Relaxed surfaces of RuB (P-6m2)

Miller indices refer to the conventional cell with roughly a = 2.8 Å, c = 2.8 Å. A slab's termination, or an adsorbate's site, needn't be the most stable one. Unless it was free, the lattice is the bulk crystal's, which may come from another functional.

A (11-21) slab with H added as an adsorbate (B12HRu12), relaxed in RPBE with the first 13 atoms held:
25
Lattice="4.9903 0 0 0 6.4206 0 0 0 22.1443" pbc="T T F"
Ru 2.475 0.708 6.702
Ru 4.901 3.865 6.72
B 4.052 5.784 6.967
B 0.825 5.847 7.079
B 3.294 2.624 7.249
Ru 4.926 1.243 7.908
Ru 2.43 4.509 7.895
B 3.222 0.055 8.548
B 0.751 3.21 8.482
Ru 2.405 1.961 9.175
Ru 4.913 5.125 9.176
B 0.724 0.647 9.823
B 3.22 3.878 9.822
Ru 4.894 2.57 10.489
Ru 2.425 5.819 10.454
B 0.736 4.465 11.084
B 3.249 1.318 11.152
Ru 4.935 0.009 11.743
Ru 2.415 3.278 11.752
B 0.726 1.901 12.517
B 3.328 5.109 12.528
B 1.557 5.177 12.638
Ru 2.414 0.638 12.891
Ru 4.943 3.857 12.958
H 0.059 2.262 13.661

A (11-21) slab with H added as an adsorbate (B12HRu12), relaxed in RPBE with the first 13 atoms held:
25
Lattice="4.9903 0 0 0 6.4206 0 0 0 22.1443" pbc="T T F"
Ru 2.475 0.708 6.702
Ru 4.901 3.865 6.72
B 4.052 5.784 6.967
B 0.825 5.847 7.079
B 3.294 2.624 7.249
Ru 4.926 1.243 7.908
Ru 2.43 4.509 7.895
B 3.222 0.055 8.548
B 0.751 3.21 8.482
Ru 2.405 1.961 9.175
Ru 4.913 5.125 9.176
B 0.724 0.647 9.823
B 3.22 3.878 9.822
Ru 4.9 2.57 10.462
Ru 2.415 5.813 10.464
B 3.237 1.312 11.116
B 0.722 4.479 11.107
Ru 4.931 0.017 11.758
Ru 2.443 3.307 11.781
B 0.796 1.917 12.357
B 3.316 5.172 12.544
B 1.543 5.192 12.69
Ru 2.438 0.731 12.912
Ru 4.944 3.829 12.943
H 3.208 2.46 13.245

A (11-21) slab with OH added as an adsorbate (B12HORu12), relaxed in RPBE with the first 13 atoms held:
26
Lattice="4.9903 0 0 0 6.4206 0 0 0 22.1443" pbc="T T F"
Ru 2.475 0.708 6.702
Ru 4.901 3.865 6.72
B 4.052 5.784 6.967
B 0.825 5.847 7.079
B 3.294 2.624 7.249
Ru 4.926 1.243 7.908
Ru 2.43 4.509 7.895
B 3.222 0.055 8.548
B 0.751 3.21 8.482
Ru 2.405 1.961 9.175
Ru 4.913 5.125 9.176
B 0.724 0.647 9.823
B 3.22 3.878 9.822
Ru 4.897 2.566 10.483
Ru 2.425 5.834 10.478
B 3.244 1.315 11.118
B 0.721 4.477 11.109
Ru 2.429 3.324 11.731
Ru 4.953 6.419 11.774
B 0.888 1.911 12.307
B 3.317 5.156 12.555
B 1.545 5.192 12.689
Ru 2.506 0.76 12.958
Ru 4.905 3.791 12.981
O 3.737 2.129 14.093
H 4.468 1.552 14.383

A (11-21) slab with OH added as an adsorbate (B12HORu12), relaxed in RPBE with the first 13 atoms held:
26
Lattice="4.9903 0 0 0 6.4206 0 0 0 22.1443" pbc="T T F"
Ru 2.475 0.708 6.702
Ru 4.901 3.865 6.72
B 4.052 5.784 6.967
B 0.825 5.847 7.079
B 3.294 2.624 7.249
Ru 4.926 1.243 7.908
Ru 2.43 4.509 7.895
B 3.222 0.055 8.548
B 0.751 3.21 8.482
Ru 2.405 1.961 9.175
Ru 4.913 5.125 9.176
B 0.724 0.647 9.823
B 3.22 3.878 9.822
Ru 4.897 2.582 10.493
Ru 2.418 5.821 10.453
B 3.242 1.326 11.137
B 0.716 4.491 11.101
Ru 2.411 3.288 11.74
Ru 4.924 0.019 11.762
B 0.759 1.932 12.427
B 3.332 5.113 12.489
B 1.583 5.169 12.663
Ru 2.393 0.681 12.874
Ru 0.026 3.809 13.101
O 4.55 4.077 14.944
H 4.123 4.908 15.215

A (11-22) slab with H added as an adsorbate (B16HRu16), relaxed in RPBE with the first 16 atoms held:
33
Lattice="4.0659 4.9903 0 -4.0659 4.9903 0 0 0 21.5353" pbc="T T F"
Ru 0.93 2.378 6.09
Ru 0.93 7.369 6.09
B -1.982 5.78 6.637
B 2.084 5.78 6.637
B -1.976 4.039 6.691
B 2.09 4.039 6.691
Ru 0.014 4.944 7.049
Ru 0.014 9.935 7.049
Ru -1.042 2.389 7.964
B 0.955 3.186 7.986
Ru -1.042 7.379 7.964
B 0.955 8.177 7.986
B 0.013 0.689 9.024
Ru -2.012 4.866 9.017
Ru 2.054 4.866 9.017
B 0.013 5.679 9.024
Ru 0.978 2.375 10.011
B -1.046 3.183 10.017
Ru 0.981 7.357 10.013
B -1.047 8.177 10.012
B 2.097 5.688 11.038
Ru 0.014 4.884 11.077
B -2.006 5.689 11.062
Ru 0.01 9.866 11.052
Ru -1.05 2.445 11.996
Ru -1.051 7.42 11.973
B 0.97 3.285 12.325
B 0.95 6.506 12.332
B 0.932 8.237 12.394
B 0.892 1.557 12.562
Ru -2.026 4.846 12.946
Ru 2.137 4.872 12.936
H -2.945 6.01 13.85

A (11-22) slab with H added as an adsorbate (B16HRu16), relaxed in RPBE with the first 16 atoms held:
33
Lattice="4.0659 4.9903 0 -4.0659 4.9903 0 0 0 21.5353" pbc="T T F"
Ru 0.93 2.378 6.09
Ru 0.93 7.369 6.09
B -1.982 5.78 6.637
B 2.084 5.78 6.637
B -1.976 4.039 6.691
B 2.09 4.039 6.691
Ru 0.014 4.944 7.049
Ru 0.014 9.935 7.049
Ru -1.042 2.389 7.964
B 0.955 3.186 7.986
Ru -1.042 7.379 7.964
B 0.955 8.177 7.986
B 0.013 0.689 9.024
Ru -2.012 4.866 9.017
Ru 2.054 4.866 9.017
B 0.013 5.679 9.024
Ru 0.987 2.375 10.007
B -1.054 3.164 10.004
Ru 0.985 7.352 10.017
B -1.031 8.189 10.009
Ru -0.018 4.854 11.002
B -1.97 5.7 11.042
B 2.042 5.599 11.145
Ru 0.02 9.887 11.123
Ru -1.035 2.37 11.968
Ru -1.024 7.468 11.977
B 0.939 3.219 12.239
B 0.926 6.61 12.297
B 1.039 8.333 12.309
B 1.023 1.499 12.354
Ru -1.765 4.893 12.966
Ru 1.594 4.874 13.15
H -0.041 4.961 13.869

A (11-22) slab with OH added as an adsorbate (B16HORu16), relaxed in RPBE with the first 16 atoms held:
34
Lattice="4.0659 4.9903 0 -4.0659 4.9903 0 0 0 21.5353" pbc="T T F"
Ru 0.93 2.378 6.09
Ru 0.93 7.369 6.09
B -1.982 5.78 6.637
B 2.084 5.78 6.637
B -1.976 4.039 6.691
B 2.09 4.039 6.691
Ru 0.014 4.944 7.049
Ru 0.014 9.935 7.049
Ru -1.042 2.389 7.964
B 0.955 3.186 7.986
Ru -1.042 7.379 7.964
B 0.955 8.177 7.986
B 0.013 0.689 9.024
Ru -2.012 4.866 9.017
Ru 2.054 4.866 9.017
B 0.013 5.679 9.024
Ru 0.984 2.372 10.012
B -1.04 3.186 10.006
Ru 0.985 7.359 10.006
B -1.048 8.168 10.004
Ru -0.016 9.857 11.041
Ru 0.003 4.893 11.115
B -2.004 5.632 11.098
B 2.074 5.668 11.061
Ru -1.025 2.443 11.969
Ru -1.03 7.398 11.968
B 0.98 8.218 12.232
B 0.957 1.61 12.28
B 1.003 3.343 12.313
B 0.985 6.491 12.361
Ru 2.215 4.883 13.006
Ru -2.241 4.88 13.051
O 3.932 4.829 14.268
H -0.126 8.911 14.626

A (11-22) slab with OH added as an adsorbate (B16HORu16), relaxed in RPBE with the first 16 atoms held:
34
Lattice="4.0659 4.9903 0 -4.0659 4.9903 0 0 0 21.5353" pbc="T T F"
Ru 0.93 2.378 6.09
Ru 0.93 7.369 6.09
B -1.982 5.78 6.637
B 2.084 5.78 6.637
B -1.976 4.039 6.691
B 2.09 4.039 6.691
Ru 0.014 4.944 7.049
Ru 0.014 9.935 7.049
Ru -1.042 2.389 7.964
B 0.955 3.186 7.986
Ru -1.042 7.379 7.964
B 0.955 8.177 7.986
B 0.013 0.689 9.024
Ru -2.012 4.866 9.017
Ru 2.054 4.866 9.017
B 0.013 5.679 9.024
Ru 0.978 2.367 10.02
B -1.043 3.192 10.001
Ru 0.98 7.363 10.009
B -1.05 8.164 10
B 2.083 5.684 11.044
Ru -0.007 4.891 11.091
B -1.989 5.679 11.067
Ru 0.027 9.869 11.062
Ru -1.063 2.465 11.975
Ru -1.039 7.428 11.975
B 0.925 1.539 12.317
B 0.967 6.545 12.319
B 0.944 8.281 12.348
B 0.964 3.283 12.353
Ru 2.123 4.873 12.932
Ru -2.007 4.887 13.054
O -1.607 5.413 14.851
H -1.271 6.312 15.02

A (11-21) slab with CO added as an adsorbate (B28CORu28), relaxed in RPBE with the first 30 atoms held:
58
Lattice="4.9903 6.4206 0 -4.9903 6.4206 0 0 0 23.4317" pbc="T T F"
Ru -0.076 3.864 6.704
Ru -2.499 7.126 6.697
Ru 2.491 7.126 6.697
Ru -0.076 10.285 6.704
B -0.922 5.785 6.96
B 4.069 5.785 6.96
B -4.151 5.844 7.077
B 0.84 5.844 7.077
B -1.677 2.626 7.252
B -1.677 9.046 7.252
Ru -0.052 1.243 7.91
Ru -2.545 4.507 7.889
Ru 2.446 4.507 7.889
Ru -0.052 7.663 7.91
B 0.756 3.214 8.469
B -1.754 6.472 8.547
B 3.237 6.472 8.547
B 0.756 9.635 8.469
Ru -0.06 5.127 9.182
Ru -2.58 8.382 9.178
Ru 2.41 8.382 9.178
Ru -0.06 11.547 9.182
B -1.752 3.88 9.82
B -4.25 7.069 9.829
B 0.74 7.069 9.829
B -1.752 10.301 9.82
Ru -0.079 2.578 10.466
Ru -2.575 5.804 10.466
Ru 2.416 5.804 10.466
Ru -0.079 8.999 10.466
B 0.749 4.5 11.112
B -1.761 7.734 11.11
B 3.235 7.734 11.103
B 0.742 10.921 11.112
Ru 2.443 9.682 11.743
Ru 2.436 3.254 11.75
Ru -0.082 6.441 11.764
Ru 4.905 6.412 11.755
B 0.736 1.909 12.388
B 0.767 8.351 12.356
B -1.736 5.181 12.462
B 3.245 5.165 12.454
Ru -0.048 3.873 13.038
Ru -2.555 7.14 13.029
Ru 2.434 7.147 13.02
Ru -0.046 10.276 13.046
B -4.175 5.748 13.686
B 0.825 5.737 13.663
B -1.666 2.536 13.862
B -1.671 8.942 13.896
B 1.569 2.596 13.98
B 1.567 9.002 13.973
Ru -0.014 1.252 14.235
Ru -2.564 4.519 14.218
Ru 2.426 4.519 14.214
Ru -0.036 7.635 14.327
C 0 8.081 16.175
O 0.041 8.358 17.304

A (11-21) slab with CO added as an adsorbate (B28CORu28), relaxed in RPBE with the first 30 atoms held:
58
Lattice="4.9903 6.4206 0 -4.9903 6.4206 0 0 0 23.4317" pbc="T T F"
Ru -0.076 3.864 6.704
Ru -2.499 7.126 6.697
Ru 2.491 7.126 6.697
Ru -0.076 10.285 6.704
B -0.922 5.785 6.96
B 4.069 5.785 6.96
B -4.151 5.844 7.077
B 0.84 5.844 7.077
B -1.677 2.626 7.252
B -1.677 9.046 7.252
Ru -0.052 1.243 7.91
Ru -2.545 4.507 7.889
Ru 2.446 4.507 7.889
Ru -0.052 7.663 7.91
B 0.756 3.214 8.469
B -1.754 6.472 8.547
B 3.237 6.472 8.547
B 0.756 9.635 8.469
Ru -0.06 5.127 9.182
Ru -2.58 8.382 9.178
Ru 2.41 8.382 9.178
Ru -0.06 11.547 9.182
B -1.752 3.88 9.82
B -4.25 7.069 9.829
B 0.74 7.069 9.829
B -1.752 10.301 9.82
Ru -0.079 2.578 10.466
Ru -2.575 5.804 10.466
Ru 2.416 5.804 10.466
Ru -0.079 8.999 10.466
B 0.739 4.509 11.112
B -1.76 7.736 11.1
B 3.238 7.73 11.105
B 0.74 10.917 11.116
Ru 2.429 3.255 11.746
Ru -0.083 6.43 11.75
Ru 4.907 6.419 11.755
Ru 2.434 9.688 11.765
B 0.744 1.909 12.383
B 0.75 8.337 12.383
B -1.727 5.18 12.456
B 3.248 5.164 12.462
Ru -0.057 3.883 13.046
Ru -2.543 7.139 13.011
Ru 2.453 7.146 13.022
Ru -0.055 10.289 13.048
B 0.857 5.756 13.644
B -4.2 5.765 13.685
B -1.66 8.955 13.845
B -1.668 2.557 13.861
B 1.573 2.594 13.975
B 1.566 8.997 13.997
Ru -0.013 1.26 14.228
Ru 2.426 4.518 14.232
Ru -0.001 7.668 14.233
Ru -2.594 4.513 14.286
C -2.244 5.11 16.062
O -2.025 5.434 17.16
